Relaxed structures from a DFT study of interstitial H in amorphous In-Ga-Zn oxide (In:Ga:Zn = 2:2:1)

They can include metastable forms and reference structures, such as a clean host or a free molecule. Learned potentials proposed many of the starting structures, and made any amorphous part.

A periodic cell (Ga28HIn28O98Zn14, charge +1), relaxed in r2SCAN:
169
Lattice="12.8371 0 0 0 12.8371 0 0 0 12.8371" pbc="T T T"
O 6.255 1.6 0.072
O 6.821 9.546 0.127
Ga 7.837 0.675 0.329
O 0.242 0.091 0.42
O 4.688 11.476 0.384
O 9.258 1.765 0.574
O 2.542 4.967 0.616
O 6.744 6.692 0.638
Ga 11.174 8.745 0.637
Ga 11.555 11.887 0.568
In 5.582 3.464 0.812
Ga 1.318 9.918 0.794
Ga 2.517 3.159 1.113
In 1.02 6.394 1.079
O 9.4 8.854 1.116
O 9.398 4.993 1.154
O 2.017 8.307 1.238
O 12.32 10.194 1.243
In 8.307 10.697 1.17
O 12.525 4.614 1.475
O 3.276 0.694 1.564
O 11.933 7.354 1.597
In 5.602 8.16 1.647
Ga 7.758 5.664 1.751
O 2.109 11.232 1.828
O 10.221 11.968 1.806
Ga 1.411 0.301 1.879
O 7.381 12.472 1.852
Zn 10.968 5.725 2.011
O 7.102 3.938 2.095
Ga 3.945 11.232 2.088
In 9.291 2.998 2.199
O 1.42 2.314 2.352
O 4.135 3.438 2.426
O 11.241 2.358 2.59
Ga 12.775 3.31 2.832
O 4.303 6.72 2.762
O 4.422 9.526 2.787
O 7.274 9.476 2.777
In 4.315 1.35 3.234
O 1.245 6.538 3.195
O 7.819 6.676 3.243
In 2.721 8.133 3.225
Zn 12.4 10.677 3.215
In 10.845 0.425 3.349
In 9.018 8.34 3.274
O 0.238 12.761 3.255
Ga 4.14 5.041 3.49
Ga 7.419 0.224 3.607
O 10.886 9.202 3.62
O 4.707 12.033 3.617
O 8.938 1.286 3.715
O 6.292 1.753 3.68
O 10.572 6.306 3.852
In 12.326 7.64 3.926
O 0.853 9.37 3.891
Ga 6.878 3.506 4.107
O 8.746 3.948 4.052
In 6.001 10.201 4.303
O 5.723 4.877 4.438
O 12.791 3.994 4.535
O 11.332 11.625 4.631
O 2.903 4.584 4.757
Zn 6.628 6.543 4.772
O 7.421 11.677 4.82
Zn 1.236 5.505 4.906
O 3.351 1.209 5.006
Ga 9.754 5.225 5.085
O 5.904 8.213 5.228
O 2.847 8.436 5.3
Ga 10.495 10.079 5.313
In 0.357 0.052 5.391
O 11.257 1.322 5.434
O 9.031 8.821 5.446
Zn 9.126 2.339 5.454
O 0.404 6.991 5.721
Ga 1.363 9.608 5.672
O 1.851 11.485 5.768
In 3.898 12.274 5.933
In 2.681 2.918 5.955
Ga 12.156 2.98 5.994
O 7.072 3.061 5.991
O 10.369 3.811 6.127
O 8.177 5.962 6.073
O 0.896 1.915 6.182
Ga 4.412 8.532 6.197
O 11.998 9.42 6.248
O 4.724 10.397 6.241
Ga 9.11 7.517 6.712
O 9.784 11.263 6.742
Ga 10.538 0.203 6.794
O 8.709 0.934 6.787
O 10.672 6.518 6.85
O 5.838 0.067 6.852
Ga 6.067 1.839 6.997
In 7.707 11.824 7.007
O 4.325 2.424 7.366
O 12.371 12.27 7.369
In 12.462 7.656 7.486
O 1.483 9.563 7.543
In 7.386 4.531 7.551
O 12.506 3.825 7.675
O 2.476 4.23 7.678
Zn 11.351 10.492 7.834
O 4.223 8.13 7.994
O 6.779 10.184 7.997
Zn 1.426 11.53 7.967
O 3.362 12.2 8.139
In 10.786 4.822 8.172
O 5.549 5.308 8.169
O 10.809 1.311 8.307
Ga 4.199 4.08 8.323
O 8.795 7.894 8.442
O 6.802 2.566 8.557
In 4.746 10.495 8.567
Ga 1.115 3.49 8.732
O 9.01 4.027 8.707
Ga 2.478 8.479 8.65
In 8.829 1.739 8.849
O 1.285 7.136 8.808
O 11.742 8.968 9.013
Ga 7.557 9.062 9.183
Ga 11.882 0.147 9.285
In 3.531 1.155 9.31
O 8.259 12.379 9.268
O 1.513 1.809 9.357
Zn 5.105 6.836 9.41
O 11.617 6.22 9.547
O 10.812 11.447 9.489
O 3.175 9.704 9.823
O 0.608 11.895 9.814
O 4.151 3.257 9.976
In 10.28 7.845 10.089
O 6.446 7.976 10.176
O 1.091 4.525 10.269
Ga 0.507 6.287 10.255
Zn 6.753 12.336 10.44
O 5.316 0.815 10.473
O 8.755 9.563 10.545
O 5.562 10.839 10.486
In 6.334 2.641 10.636
In 12.256 10.213 10.743
Ga 9.33 11.391 10.659
O 8.344 1.99 10.849
O 3.914 6.14 10.768
Zn 2.36 11.163 10.75
O 11.689 1.06 10.918
O 2.79 0.144 11.2
O 9.059 6.668 11.306
In 0.875 1.028 11.375
In 2.907 4.384 11.388
O 10.941 3.815 11.618
H 5.795 5.106 11.554
Zn 10.147 2.048 11.658
O 11.501 8.462 11.71
O 1.226 6.861 11.822
O 1.205 10.123 11.845
O 6.348 4.364 11.859
Zn 3.063 7.54 11.899
Zn 9.726 5.117 11.982
In 7.611 7.924 11.962
O 10.736 11.138 11.987
Ga 5.248 10.085 12.099
O 8.091 12.027 12.06
O 1.313 2.785 12.416
In 4.371 0.607 12.496
Zn 12.539 3.724 12.514
O 3.88 2.78 12.645
O 4.419 8.572 12.68

A periodic cell (Ga28HIn28O98Zn14, charge +1), relaxed in HSE06:
169
Lattice="12.8371 0 0 0 12.8371 0 0 0 12.8371" pbc="T T T"
O 6.24 1.578 0.096
O 6.831 9.527 0.095
Ga 7.828 0.667 0.35
O 0.252 0.096 0.424
O 4.686 11.478 0.385
O 9.227 1.779 0.578
O 2.526 4.973 0.607
Ga 11.565 11.891 0.566
O 6.762 6.706 0.659
Ga 11.176 8.75 0.656
In 5.586 3.446 0.809
Ga 1.315 9.919 0.79
Ga 2.514 3.175 1.111
In 1.007 6.401 1.083
In 8.292 10.687 1.145
O 9.406 4.994 1.175
O 2.013 8.308 1.233
O 9.421 8.903 1.162
O 12.325 10.198 1.248
O 12.534 4.616 1.499
O 3.286 0.664 1.587
O 11.934 7.354 1.599
In 5.604 8.167 1.635
Ga 7.768 5.664 1.765
O 2.105 11.226 1.826
O 10.246 11.993 1.806
Ga 1.409 0.294 1.888
O 7.403 12.451 1.863
Zn 10.976 5.73 2.04
O 7.097 3.945 2.082
Ga 3.936 11.241 2.087
In 9.297 2.995 2.2
O 1.42 2.31 2.329
O 4.146 3.439 2.42
O 11.239 2.362 2.605
O 4.313 6.713 2.746
Ga 12.781 3.299 2.84
O 4.42 9.525 2.763
O 7.25 9.47 2.757
In 4.333 1.345 3.227
O 1.242 6.561 3.194
In 2.738 8.111 3.195
Zn 12.374 10.662 3.226
O 7.878 6.672 3.254
In 9.005 8.374 3.27
O 0.24 12.767 3.273
In 10.852 0.426 3.353
Ga 4.16 5.038 3.49
Ga 7.433 0.219 3.611
O 10.884 9.183 3.642
O 4.704 12.018 3.622
O 8.948 1.276 3.722
O 6.305 1.75 3.657
O 10.62 6.279 3.884
O 0.852 9.381 3.921
O 8.741 3.935 4.041
In 12.332 7.65 3.969
Ga 6.879 3.501 4.101
In 5.989 10.206 4.279
O 5.75 4.895 4.42
O 12.83 3.97 4.541
O 11.313 11.62 4.629
O 2.922 4.581 4.755
Zn 6.667 6.56 4.769
O 7.391 11.676 4.822
Zn 1.247 5.506 4.895
O 3.417 1.235 5.011
Ga 9.747 5.209 5.071
O 5.926 8.236 5.218
O 2.923 8.451 5.249
Ga 10.452 10.085 5.319
In 0.34 0.04 5.399
O 11.257 1.316 5.449
O 8.997 8.816 5.432
Zn 9.141 2.334 5.457
Ga 1.515 9.649 5.619
O 0.428 6.997 5.729
O 1.888 11.523 5.754
In 2.684 2.915 5.943
In 3.922 12.301 5.945
Ga 12.167 2.971 5.994
O 7.06 3.065 5.988
O 10.386 3.814 6.107
O 8.205 5.961 6.082
O 0.911 1.901 6.16
Ga 4.454 8.534 6.208
O 11.849 9.378 6.3
O 4.699 10.404 6.276
Ga 9.148 7.524 6.705
O 9.749 11.287 6.735
Ga 10.532 0.199 6.805
O 8.701 0.947 6.8
O 5.846 0.077 6.86
O 10.7 6.53 6.889
Ga 6.067 1.848 7.004
In 7.698 11.837 7.007
O 4.326 2.418 7.365
O 12.363 12.257 7.355
In 7.393 4.524 7.541
In 12.47 7.698 7.468
O 1.458 9.552 7.469
O 12.494 3.793 7.687
O 2.48 4.21 7.663
Zn 11.31 10.477 7.849
O 4.193 8.072 7.97
O 6.767 10.212 8.014
Zn 1.418 11.528 7.956
O 3.361 12.235 8.136
In 10.802 4.835 8.17
O 5.556 5.279 8.163
O 10.796 1.281 8.325
Ga 4.2 4.061 8.316
O 8.818 7.926 8.427
O 6.803 2.572 8.559
Ga 2.466 8.491 8.597
In 4.744 10.546 8.564
Ga 1.12 3.49 8.726
O 9.027 4.019 8.662
In 8.827 1.74 8.847
O 1.261 7.171 8.814
O 11.758 8.957 9.052
Ga 7.566 9.069 9.165
Ga 11.872 0.129 9.302
In 3.52 1.163 9.328
O 8.255 12.386 9.288
O 1.516 1.819 9.372
Zn 5.093 6.812 9.391
O 10.803 11.436 9.491
O 11.595 6.189 9.604
O 3.145 9.754 9.729
O 0.596 11.882 9.797
O 4.135 3.247 9.969
In 10.282 7.843 10.098
O 6.445 7.966 10.129
O 1.123 4.549 10.238
Ga 0.501 6.296 10.253
O 5.307 0.825 10.487
O 8.744 9.566 10.536
O 5.531 10.85 10.495
Zn 6.746 12.335 10.455
In 6.333 2.636 10.627
Zn 2.334 11.17 10.737
Ga 9.323 11.384 10.66
O 8.338 2.011 10.835
O 3.967 6.09 10.808
In 12.246 10.205 10.753
O 11.697 1.058 10.924
O 2.778 0.152 11.207
O 9.051 6.681 11.313
In 0.873 1.046 11.381
In 2.894 4.363 11.386
H 5.675 5.049 11.525
Zn 10.138 2.054 11.662
O 10.931 3.813 11.659
O 11.474 8.477 11.728
O 6.281 4.353 11.839
O 1.229 6.848 11.826
O 1.195 10.131 11.845
Zn 3.089 7.475 11.928
In 7.548 7.882 11.916
Zn 9.725 5.132 11.999
O 10.748 11.163 11.977
Ga 5.25 10.091 12.107
O 8.09 12.026 12.075
O 1.31 2.803 12.401
In 4.357 0.606 12.502
Zn 12.53 3.729 12.55
O 3.871 2.77 12.66
O 4.432 8.564 12.668

A periodic cell (Ga28HIn28O98Zn14, charge +1), relaxed in r2SCAN:
169
Lattice="12.8371 0 0 0 12.8371 0 0 0 12.8371" pbc="T T T"
O 6.789 9.456 0.225
O 6.174 1.486 0.287
O 0.304 0.044 0.394
Ga 7.798 0.63 0.393
O 4.648 11.448 0.36
O 9.208 1.737 0.608
O 2.559 5.03 0.592
O 6.674 6.65 0.637
Ga 11.163 8.749 0.643
Ga 11.571 11.915 0.555
In 5.665 3.503 0.693
Ga 1.315 9.948 0.827
Ga 2.503 3.213 1.036
In 1.001 6.385 1.055
O 9.392 8.816 1.145
O 9.322 4.968 1.201
O 2.049 8.314 1.166
O 12.33 10.201 1.22
In 8.343 10.669 1.212
O 3.274 0.707 1.543
O 12.48 4.649 1.465
O 11.929 7.378 1.621
Ga 7.695 5.618 1.771
O 2.135 11.232 1.844
O 10.269 11.965 1.823
Ga 1.425 0.341 1.881
Zn 10.901 5.764 1.911
O 7.425 12.414 1.93
In 5.887 8.081 1.972
Ga 3.974 11.206 2.085
In 9.281 3.003 2.219
O 7.053 3.913 2.175
O 1.443 2.355 2.331
O 4.18 3.447 2.351
O 11.247 2.354 2.554
O 4.482 9.489 2.73
Ga 12.772 3.327 2.791
O 4.354 6.707 2.806
O 7.363 9.525 2.873
In 4.37 1.374 3.171
O 1.262 6.56 3.161
O 7.565 6.81 3.157
In 2.765 8.113 3.17
Zn 12.396 10.695 3.21
O 0.251 12.776 3.247
In 9.058 8.27 3.342
In 10.865 0.442 3.359
Ga 4.166 5 3.461
O 10.889 9.234 3.628
O 4.734 12.021 3.593
Ga 7.454 0.229 3.66
O 8.965 1.303 3.748
O 6.314 1.729 3.762
O 10.447 6.386 3.805
In 12.328 7.652 3.885
O 0.857 9.379 3.862
Ga 6.883 3.501 4.133
O 8.752 3.99 4.079
In 6.022 10.266 4.343
O 12.747 4.019 4.498
O 5.691 4.837 4.513
O 2.881 4.559 4.692
O 11.357 11.639 4.651
Zn 1.235 5.502 4.861
Zn 6.585 6.504 4.853
O 7.45 11.701 4.891
O 3.457 1.237 4.987
Ga 9.791 5.255 5.122
O 5.897 8.229 5.186
O 2.856 8.443 5.253
Ga 10.51 10.087 5.328
In 0.367 0.044 5.396
O 11.288 1.319 5.451
Zn 9.127 2.354 5.48
O 9.053 8.812 5.484
Ga 1.384 9.616 5.642
O 0.356 6.961 5.681
O 1.878 11.496 5.75
In 2.729 2.919 5.926
Ga 12.191 2.978 5.968
O 7.099 3.056 6.02
In 3.912 12.303 5.952
O 0.94 1.922 6.126
O 10.387 3.801 6.134
O 8.146 5.972 6.074
Ga 4.413 8.561 6.163
O 4.742 10.423 6.219
O 12.011 9.418 6.257
Ga 10.562 0.2 6.808
O 8.732 0.928 6.807
O 10.626 6.463 6.794
Ga 9.082 7.51 6.751
O 9.808 11.261 6.757
O 5.852 0.059 6.923
Ga 6.089 1.834 7.015
In 7.726 11.804 7.07
O 4.342 2.416 7.419
O 12.404 12.258 7.401
In 12.426 7.632 7.46
O 1.518 9.559 7.51
O 2.51 4.245 7.629
In 7.4 4.539 7.568
O 12.54 3.797 7.663
Zn 11.353 10.469 7.855
O 4.243 8.171 7.96
O 6.78 10.126 8.011
Zn 1.443 11.505 7.973
O 5.567 5.367 8.139
In 10.793 4.758 8.158
O 3.372 12.201 8.159
O 10.833 1.287 8.333
Ga 4.226 4.125 8.299
O 8.751 7.816 8.492
O 6.826 2.58 8.564
Ga 2.494 8.449 8.618
In 4.758 10.492 8.584
Ga 1.171 3.495 8.706
O 9.011 4.011 8.743
O 1.249 7.151 8.769
In 8.848 1.711 8.852
O 11.684 8.915 9.016
Ga 7.546 9.028 9.236
Ga 11.889 0.108 9.321
In 3.581 1.187 9.314
O 8.26 12.313 9.267
O 1.571 1.819 9.35
Zn 5.083 6.861 9.407
O 11.619 6.192 9.45
O 10.808 11.42 9.507
O 3.15 9.701 9.809
O 0.606 11.812 9.848
O 4.228 3.451 10.006
In 10.265 7.727 10.141
O 1.162 4.529 10.232
Ga 0.484 6.242 10.19
O 6.403 7.995 10.262
O 5.337 0.933 10.508
O 5.58 10.919 10.495
Zn 6.775 12.445 10.458
In 6.398 2.762 10.627
O 3.638 6.526 10.636
O 8.748 9.521 10.591
In 12.255 10.16 10.736
Ga 9.318 11.347 10.682
O 8.335 1.808 10.844
Zn 2.345 11.18 10.75
O 11.718 1.049 10.937
O 2.785 0.158 11.197
In 0.901 1.125 11.392
In 2.993 4.655 11.363
O 9.066 6.567 11.377
Zn 10.124 1.982 11.681
O 10.677 3.83 11.667
Zn 2.55 8.047 11.724
O 11.466 8.471 11.718
O 1.016 6.843 11.809
H 4.772 7.871 11.823
O 1.328 9.903 11.82
Zn 8.978 4.714 11.914
O 6.944 4.206 11.978
In 7.657 7.861 12.015
O 10.751 11.131 11.995
Ga 5.352 10.138 12.109
O 8.072 11.971 12.114
O 4.357 8.565 12.367
In 4.355 0.632 12.498
O 1.16 2.863 12.468
Zn 12.323 3.751 12.496
O 3.878 2.867 12.573

A periodic cell (Ga28HIn28O98Zn14, charge +1), relaxed in HSE06:
169
Lattice="12.8371 0 0 0 12.8371 0 0 0 12.8371" pbc="T T T"
O 6.786 9.436 0.2
O 6.159 1.455 0.32
O 0.315 0.041 0.401
Ga 7.791 0.617 0.42
O 4.66 11.462 0.365
O 9.179 1.747 0.618
O 2.535 5.027 0.583
O 6.685 6.658 0.64
Ga 11.583 11.912 0.557
In 5.671 3.469 0.704
Ga 11.166 8.747 0.671
Ga 1.317 9.944 0.822
Ga 2.496 3.215 1.028
In 0.979 6.377 1.067
O 9.326 4.966 1.221
O 2.043 8.302 1.152
O 9.41 8.849 1.193
O 12.339 10.196 1.224
In 8.326 10.652 1.197
O 12.477 4.647 1.485
O 3.278 0.688 1.567
O 11.932 7.379 1.645
Ga 7.694 5.612 1.768
O 2.142 11.218 1.837
O 10.302 11.979 1.832
Ga 1.425 0.329 1.892
O 7.456 12.392 1.947
Zn 10.903 5.765 1.951
In 5.92 8.077 1.982
Ga 3.978 11.2 2.08
In 9.283 2.998 2.227
O 7.05 3.918 2.173
O 1.439 2.349 2.311
O 4.188 3.44 2.355
O 11.242 2.355 2.573
O 4.49 9.472 2.691
Ga 12.775 3.313 2.795
O 4.382 6.685 2.79
O 7.353 9.526 2.864
O 7.582 6.816 3.142
In 2.806 8.075 3.123
In 4.389 1.365 3.165
O 1.268 6.584 3.162
Zn 12.363 10.686 3.223
In 9.06 8.28 3.34
O 0.256 12.773 3.265
In 10.874 0.441 3.367
Ga 4.187 4.985 3.468
O 4.736 12.001 3.591
Ga 7.47 0.226 3.668
O 6.331 1.726 3.733
O 10.888 9.224 3.652
O 8.979 1.295 3.758
O 10.454 6.389 3.827
In 12.337 7.672 3.927
O 0.85 9.396 3.896
Ga 6.886 3.495 4.133
O 8.749 3.981 4.08
In 6.022 10.274 4.331
O 12.781 3.998 4.499
O 5.715 4.846 4.507
O 2.902 4.558 4.702
O 11.338 11.636 4.662
Zn 1.246 5.502 4.849
Zn 6.616 6.513 4.846
O 7.42 11.711 4.904
O 3.551 1.273 5.007
Ga 9.791 5.252 5.125
O 5.927 8.249 5.174
O 2.945 8.459 5.183
Ga 10.45 10.096 5.335
In 0.351 0.027 5.408
O 11.296 1.311 5.468
Zn 9.141 2.354 5.484
O 8.996 8.81 5.459
Ga 1.568 9.673 5.567
O 0.364 6.955 5.689
O 1.929 11.541 5.721
In 2.737 2.915 5.924
Ga 12.21 2.966 5.964
O 7.082 3.054 6.023
In 3.943 12.334 5.969
O 0.962 1.905 6.097
O 10.413 3.803 6.112
O 8.159 5.972 6.083
Ga 4.462 8.563 6.167
O 4.728 10.433 6.234
O 11.808 9.349 6.332
Ga 9.11 7.522 6.736
Ga 10.56 0.194 6.819
O 8.731 0.947 6.824
O 10.633 6.457 6.797
O 9.767 11.288 6.754
O 5.861 0.068 6.952
Ga 6.086 1.844 7.036
In 7.72 11.822 7.084
O 4.34 2.405 7.448
In 12.426 7.661 7.447
O 1.48 9.546 7.412
O 12.4 12.238 7.388
O 2.517 4.225 7.623
In 7.4 4.536 7.557
O 12.536 3.761 7.672
O 4.207 8.12 7.926
Zn 11.296 10.443 7.879
O 6.765 10.147 8.02
Zn 1.432 11.493 7.968
In 10.809 4.765 8.136
O 5.571 5.346 8.137
O 3.366 12.237 8.147
Ga 4.227 4.113 8.307
O 10.826 1.252 8.354
O 8.787 7.862 8.472
O 6.829 2.597 8.573
Ga 2.475 8.474 8.555
In 4.761 10.549 8.577
Ga 1.177 3.494 8.708
O 9.029 4.002 8.686
In 8.852 1.722 8.849
O 1.231 7.189 8.774
O 11.708 8.896 9.07
Ga 7.553 9.034 9.214
Ga 11.877 0.08 9.341
In 3.575 1.192 9.329
O 8.255 12.313 9.282
O 1.584 1.832 9.373
Zn 5.05 6.855 9.382
O 11.606 6.168 9.47
O 10.793 11.402 9.513
O 3.118 9.772 9.688
O 0.588 11.788 9.837
O 4.228 3.47 10.02
O 1.19 4.552 10.211
Ga 0.479 6.249 10.18
In 10.269 7.72 10.152
O 6.396 7.987 10.21
O 5.325 0.955 10.523
O 5.561 10.946 10.496
Zn 6.772 12.464 10.47
In 6.398 2.77 10.622
O 8.726 9.519 10.59
O 3.636 6.524 10.66
Zn 2.324 11.181 10.746
Ga 9.307 11.335 10.688
O 8.331 1.816 10.826
In 12.246 10.143 10.752
O 11.727 1.037 10.945
O 2.775 0.161 11.207
In 0.899 1.133 11.4
In 2.994 4.66 11.366
O 9.035 6.573 11.356
Zn 10.112 1.974 11.688
O 10.669 3.814 11.695
H 4.732 7.918 11.735
O 11.43 8.479 11.744
O 0.974 6.823 11.821
Zn 2.522 8.002 11.767
O 1.327 9.893 11.816
Zn 8.991 4.728 11.933
O 6.928 4.182 11.994
In 7.592 7.83 11.963
O 10.764 11.151 11.987
Ga 5.355 10.16 12.108
O 8.073 11.968 12.131
O 4.333 8.607 12.291
In 4.338 0.637 12.507
O 1.154 2.867 12.46
Zn 12.318 3.759 12.517
O 3.877 2.861 12.59

A periodic cell (Ga28HIn28O98Zn14, charge +1), relaxed in r2SCAN:
169
Lattice="12.8371 0 0 0 12.8371 0 0 0 12.8371" pbc="T T T"
Ga 7.811 0.763 0.225
O 6.741 9.553 0.336
O 4.639 11.492 0.299
O 0.271 0.084 0.398
O 9.279 1.772 0.533
In 5.564 3.779 0.469
O 6.799 6.691 0.522
Ga 11.526 11.97 0.543
Ga 11.179 8.819 0.587
O 2.374 4.908 0.832
H 3.217 5.39 0.931
Ga 1.258 10.059 0.898
In 0.894 6.487 1.037
O 9.391 8.929 1.007
Ga 2.551 2.942 1.153
O 9.309 4.966 1.155
O 1.94 8.39 1.205
O 12.277 10.27 1.254
In 8.313 10.843 1.251
O 12.445 4.694 1.434
In 5.337 7.936 1.381
O 3.165 0.887 1.468
O 11.862 7.417 1.577
Ga 7.702 5.653 1.77
O 10.22 12.033 1.805
O 7.354 12.635 1.816
Ga 1.372 0.33 1.911
Zn 10.849 5.797 1.89
O 2.165 11.305 1.874
O 6.95 3.969 2.026
Ga 4.013 11.13 2.01
In 9.243 3.009 2.156
O 4.145 3.407 2.307
O 1.311 2.318 2.385
O 4.108 6.584 2.534
O 11.208 2.399 2.553
O 4.472 9.418 2.661
Ga 12.712 3.391 2.792
O 7.635 9.801 2.944
In 4.381 1.306 3.124
O 1.175 6.588 3.153
O 7.646 6.806 3.153
In 2.675 8.135 3.2
Zn 12.307 10.703 3.248
In 9.016 8.32 3.333
O 0.193 12.727 3.259
In 10.833 0.483 3.364
Ga 4.12 4.952 3.417
O 4.793 12.022 3.423
Ga 7.427 0.27 3.611
O 10.861 9.225 3.619
O 8.937 1.351 3.718
O 6.278 1.767 3.732
O 10.481 6.368 3.8
In 12.28 7.657 3.937
O 0.815 9.405 3.859
O 8.677 4.026 3.969
Ga 6.833 3.526 4.054
In 6.082 10.243 4.222
O 5.673 4.892 4.407
O 12.716 4.062 4.5
O 2.847 4.532 4.65
O 11.247 11.659 4.663
Zn 6.625 6.524 4.81
O 3.416 1.155 4.926
Zn 1.224 5.509 4.859
O 7.39 11.795 4.884
Ga 9.727 5.225 5.035
O 5.877 8.217 5.083
O 2.844 8.497 5.24
Ga 10.457 10.08 5.335
In 0.367 0.06 5.391
O 11.29 1.327 5.427
Zn 9.069 2.359 5.465
O 9.051 8.784 5.517
Ga 1.336 9.628 5.645
O 0.414 7.001 5.695
O 1.87 11.499 5.779
In 2.749 2.874 5.873
Ga 12.163 2.992 5.946
O 7.099 3.048 5.953
O 8.196 5.966 6.041
O 4.858 10.471 6.038
In 3.94 12.291 5.985
O 0.93 1.94 6.105
O 10.349 3.813 6.078
Ga 4.443 8.638 6.088
O 11.999 9.424 6.222
Ga 10.532 0.176 6.752
O 8.72 0.9 6.767
Ga 9.111 7.485 6.785
O 9.777 11.231 6.782
O 10.695 6.514 6.872
O 5.849 0.032 6.988
Ga 6.126 1.809 6.977
In 7.689 11.738 7.065
O 4.345 2.331 7.347
O 12.394 12.253 7.365
In 7.411 4.523 7.549
In 12.485 7.652 7.476
O 1.433 9.547 7.525
O 12.53 3.8 7.642
O 2.539 4.195 7.57
Zn 11.345 10.468 7.837
O 5.58 5.269 7.944
O 4.216 8.425 7.883
Zn 1.429 11.501 7.943
O 6.807 10.008 8.088
Ga 4.279 4.083 8.219
In 10.809 4.793 8.153
O 3.391 12.083 8.183
O 10.838 1.283 8.272
O 6.867 2.521 8.531
O 8.754 7.711 8.545
Ga 1.194 3.472 8.631
Ga 2.51 8.486 8.577
In 4.774 10.388 8.61
O 9.041 4 8.71
In 8.863 1.686 8.808
O 1.357 7.112 8.759
O 11.718 8.931 9.006
O 8.259 12.299 9.228
Ga 11.914 0.135 9.26
In 3.611 1.157 9.251
O 1.585 1.81 9.32
Ga 7.502 8.846 9.335
O 11.718 6.179 9.496
O 10.832 11.447 9.492
O 0.628 11.833 9.808
O 4.231 3.334 9.918
O 3.065 9.558 9.979
In 10.347 7.719 10.123
O 1.266 4.535 10.162
Ga 0.59 6.256 10.198
O 5.355 0.845 10.431
Zn 6.755 12.339 10.396
O 5.579 10.815 10.485
In 6.455 2.674 10.604
O 6.599 7.85 10.611
O 8.798 9.537 10.575
Ga 9.322 11.371 10.64
In 12.268 10.223 10.715
Zn 2.365 11.206 10.718
O 8.403 1.789 10.819
O 11.763 1.071 10.883
O 2.803 0.172 11.165
Zn 6.06 6.156 11.317
In 0.928 1.116 11.373
In 2.926 4.281 11.402
O 9.25 6.684 11.52
Zn 10.188 2.03 11.61
O 10.757 3.87 11.59
O 7.072 4.394 11.643
O 11.619 8.478 11.696
Zn 9.087 4.798 11.841
O 1.377 6.793 11.764
Zn 2.54 8.382 11.809
O 1.283 10.063 11.9
O 10.752 11.143 11.981
Ga 5.314 10.061 12.096
O 8.073 12.01 12.063
O 4.548 5.357 12.195
In 8.042 8.181 12.247
In 4.41 0.642 12.448
O 1.216 2.899 12.438
Zn 12.342 3.749 12.515
O 4.306 8.587 12.494
O 3.813 2.731 12.567
O 6.243 1.73 12.82
